Relaxed structures from a DFT study of Al on Ir's site in Ir (Fm-3m)

They can include metastable forms and reference structures, such as a clean host or a free molecule. Learned potentials proposed many of the starting structures, and made any amorphous part.

A periodic cell (AlIr215), relaxed in r2SCAN:
216
Lattice="0 11.5368 11.5368 11.5368 0 11.5368 11.5368 11.5368 0" pbc="T T T"
Al 0 0 0
Ir 1.915 1.915 0
Ir 3.856 3.856 0
Ir 5.768 5.768 0
Ir 7.681 7.681 0
Ir 9.621 9.621 0
Ir 1.915 0 1.915
Ir 0 1.915 1.915
Ir 3.842 1.923 1.923
Ir 1.923 3.842 1.923
Ir 5.77 3.845 1.924
Ir 3.845 5.77 1.924
Ir 7.691 5.767 1.924
Ir 5.767 7.691 1.924
Ir 9.614 7.695 1.923
Ir 7.695 9.614 1.923
Ir 11.537 9.621 1.915
Ir 9.621 11.537 1.915
Ir 1.923 1.923 3.842
Ir 5.77 1.924 3.845
Ir 3.843 3.843 3.843
Ir 7.691 3.846 3.846
Ir 1.924 5.77 3.845
Ir 5.768 5.768 3.846
Ir 9.612 5.767 3.845
Ir 3.846 7.691 3.846
Ir 7.694 7.694 3.843
Ir 5.767 9.612 3.845
Ir 9.614 9.614 3.842
Ir 11.537 11.537 3.835
Ir 3.856 0 3.856
Ir 0 3.856 3.856
Ir 11.537 7.681 3.856
Ir 7.681 11.537 3.856
Ir 5.768 0 5.768
Ir 3.845 1.924 5.77
Ir 7.691 1.924 5.767
Ir 1.924 3.845 5.77
Ir 5.768 3.846 5.768
Ir 9.612 3.845 5.767
Ir 0 5.768 5.768
Ir 3.846 5.768 5.768
Ir 7.691 5.768 5.768
Ir 11.537 5.768 5.768
Ir 1.924 7.691 5.767
Ir 5.768 7.691 5.768
Ir 9.612 7.691 5.77
Ir 13.461 7.691 5.77
Ir 3.845 9.612 5.767
Ir 7.691 9.612 5.77
Ir 11.537 9.615 5.765
Ir 15.382 9.612 5.77
Ir 5.768 11.537 5.768
Ir 9.615 11.537 5.765
Ir 13.459 11.537 5.765
Ir 7.691 13.461 5.77
Ir 11.537 13.459 5.765
Ir 9.612 15.382 5.77
Ir 7.681 0 7.681
Ir 5.767 1.924 7.691
Ir 9.614 1.923 7.695
Ir 3.846 3.846 7.691
Ir 7.694 3.843 7.694
Ir 11.537 3.856 7.681
Ir 1.924 5.767 7.691
Ir 5.768 5.768 7.691
Ir 9.612 5.77 7.691
Ir 13.461 5.77 7.691
Ir 0 7.681 7.681
Ir 3.843 7.694 7.694
Ir 7.691 7.691 7.691
Ir 11.537 7.692 7.692
Ir 15.383 7.691 7.691
Ir 1.923 9.614 7.695
Ir 5.77 9.612 7.691
Ir 9.614 9.614 7.691
Ir 13.459 9.614 7.691
Ir 17.304 9.612 7.691
Ir 3.856 11.537 7.681
Ir 7.692 11.537 7.692
Ir 11.537 11.537 7.691
Ir 15.381 11.537 7.692
Ir 5.77 13.461 7.691
Ir 9.614 13.459 7.691
Ir 13.459 13.459 7.691
Ir 7.691 15.383 7.691
Ir 11.537 15.381 7.692
Ir 9.612 17.304 7.691
Ir 9.621 0 9.621
Ir 7.695 1.923 9.614
Ir 11.537 1.915 9.621
Ir 5.767 3.845 9.612
Ir 9.614 3.842 9.614
Ir 3.845 5.767 9.612
Ir 7.691 5.77 9.612
Ir 11.537 5.765 9.615
Ir 15.382 5.77 9.612
Ir 1.923 7.695 9.614
Ir 5.77 7.691 9.612
Ir 9.614 7.691 9.614
Ir 13.459 7.691 9.614
Ir 17.304 7.691 9.612
Ir 0 9.621 9.621
Ir 3.842 9.614 9.614
Ir 7.691 9.614 9.614
Ir 11.537 9.614 9.614
Ir 15.383 9.614 9.614
Ir 1.915 11.537 9.621
Ir 5.765 11.537 9.615
Ir 9.614 11.537 9.614
Ir 13.46 11.537 9.614
Ir 17.309 11.537 9.615
Ir 7.691 13.459 9.614
Ir 11.537 13.46 9.614
Ir 15.383 13.459 9.614
Ir 5.77 15.382 9.612
Ir 9.614 15.383 9.614
Ir 13.459 15.383 9.614
Ir 7.691 17.304 9.612
Ir 11.537 17.309 9.615
Ir 9.621 1.915 11.537
Ir 11.537 3.835 11.537
Ir 7.681 3.856 11.537
Ir 5.768 5.768 11.537
Ir 9.615 5.765 11.537
Ir 13.459 5.765 11.537
Ir 3.856 7.681 11.537
Ir 7.692 7.692 11.537
Ir 11.537 7.691 11.537
Ir 15.381 7.692 11.537
Ir 1.915 9.621 11.537
Ir 5.765 9.615 11.537
Ir 9.614 9.614 11.537
Ir 13.46 9.614 11.537
Ir 17.309 9.615 11.537
Ir 3.835 11.537 11.537
Ir 7.691 11.537 11.537
Ir 11.537 11.537 11.537
Ir 15.383 11.537 11.537
Ir 19.239 11.537 11.537
Ir 5.765 13.459 11.537
Ir 9.614 13.46 11.537
Ir 13.46 13.46 11.537
Ir 17.309 13.459 11.537
Ir 7.692 15.381 11.537
Ir 11.537 15.383 11.537
Ir 15.381 15.381 11.537
Ir 9.615 17.309 11.537
Ir 13.459 17.309 11.537
Ir 11.537 19.239 11.537
Ir 7.691 5.77 13.461
Ir 11.537 5.765 13.459
Ir 5.77 7.691 13.461
Ir 9.614 7.691 13.459
Ir 13.459 7.691 13.459
Ir 7.691 9.614 13.459
Ir 11.537 9.614 13.46
Ir 15.383 9.614 13.459
Ir 5.765 11.537 13.459
Ir 9.614 11.537 13.46
Ir 13.46 11.537 13.46
Ir 17.309 11.537 13.459
Ir 7.691 13.459 13.459
Ir 11.537 13.46 13.46
Ir 15.383 13.459 13.459
Ir 19.231 13.46 13.46
Ir 9.614 15.383 13.459
Ir 13.459 15.383 13.459
Ir 17.304 15.382 13.461
Ir 21.15 15.379 13.46
Ir 11.537 17.309 13.459
Ir 15.382 17.304 13.461
Ir 13.46 19.231 13.46
Ir 15.379 21.15 13.46
Ir 9.612 5.77 15.382
Ir 7.691 7.691 15.383
Ir 11.537 7.692 15.381
Ir 5.77 9.612 15.382
Ir 9.614 9.614 15.383
Ir 13.459 9.614 15.383
Ir 7.692 11.537 15.381
Ir 11.537 11.537 15.383
Ir 15.381 11.537 15.381
Ir 9.614 13.459 15.383
Ir 13.459 13.459 15.383
Ir 17.304 13.461 15.382
Ir 21.15 13.46 15.379
Ir 11.537 15.381 15.381
Ir 15.383 15.383 15.383
Ir 19.23 15.38 15.38
Ir 13.461 17.304 15.382
Ir 17.305 17.305 15.383
Ir 15.38 19.23 15.38
Ir 13.46 21.15 15.379
Ir 9.612 7.691 17.304
Ir 7.691 9.612 17.304
Ir 11.537 9.615 17.309
Ir 9.615 11.537 17.309
Ir 13.459 11.537 17.309
Ir 11.537 13.459 17.309
Ir 15.382 13.461 17.304
Ir 13.461 15.382 17.304
Ir 17.305 15.383 17.305
Ir 15.383 17.305 17.305
Ir 19.227 17.305 17.305
Ir 17.305 19.227 17.305
Ir 11.537 11.537 19.239
Ir 13.46 13.46 19.231
Ir 15.38 15.38 19.23
Ir 17.305 17.305 19.227
Ir 19.23 19.23 19.23
Ir 21.15 21.15 19.231
Ir 15.379 13.46 21.15
Ir 13.46 15.379 21.15
Ir 21.15 19.231 21.15
Ir 19.231 21.15 21.15
